Relaxed surfaces of As4O6S5 (Cm)

Miller indices refer to the conventional cell with roughly a = 13.0 Å, b = 7.5 Å, c = 12.9 Å, beta = 109.5°. A slab's termination, or an adsorbate's site, needn't be the most stable one. Unless it was free, the lattice is the bulk crystal's, which may come from another functional.

A (001) slab (8 As, 12 O and 10 S atoms), relaxed in r2SCAN+rVV10 with the first 11 atoms held:
30
Lattice="7.5897 0 0 3.7949 6.5719 0 0 0 23.9508" pbc="T T F"
S 6.523 3.86 10.077
S 8.656 3.86 10.077
S 5.982 5.551 10.765
S 9.197 5.551 10.765
O 2.444 1.325 13.139
O 5.145 1.325 13.139
O 3.795 3.672 13.129
As 3.795 0.239 13.642
As 2.183 3.041 13.609
As 5.407 3.041 13.609
As 3.795 6.503 13.854
S 5.415 5.604 6.879
S 9.764 5.604 6.879
S 7.59 1.822 7.008
S 3.795 4.625 7.705
S 1.616 0.849 7.86
S 5.974 0.849 7.86
O 7.59 1.503 14.741
O 5.156 5.719 14.741
O 10.023 5.719 14.741
O 3.795 0.566 15.414
O 2.432 2.914 15.385
O 5.158 2.914 15.385
As 3.795 2.142 16.281
As 7.59 1.796 16.517
As 5.407 5.578 16.518
As 9.772 5.578 16.518
O 1.353 0.717 16.997
O 6.237 0.717 16.997
O 3.795 4.946 16.994

A (001) slab (8 As, 12 O and 10 S atoms), relaxed in r2SCAN+rVV10 with the first 20 atoms held:
30
Lattice="7.5897 0 0 3.7949 6.5719 0 0 0 24.0097" pbc="T T F"
O 2.444 1.325 10.002
O 5.145 1.325 10.002
O 3.795 3.672 9.992
As 3.795 0.239 10.505
As 2.183 3.041 10.473
As 5.407 3.041 10.473
As 3.795 6.503 10.717
O 7.59 1.501 11.605
O 5.153 5.722 11.608
O 10.027 5.722 11.608
O 3.795 0.566 12.281
O 2.432 2.915 12.252
O 5.158 2.915 12.252
As 3.795 2.142 13.144
As 7.59 1.804 13.377
As 5.411 5.579 13.382
As 9.768 5.579 13.382
O 1.354 0.722 13.873
O 6.235 0.722 13.873
O 3.795 4.947 13.874
S 6.526 3.881 7.131
S 8.654 3.881 7.131
S 5.979 5.673 7.456
S 9.201 5.673 7.456
S 5.964 3.39 16.183
S 9.215 3.39 16.183
S 7.59 6.205 16.18
S 7.59 2.455 17.056
S 5.969 5.265 17.056
S 9.21 5.265 17.056
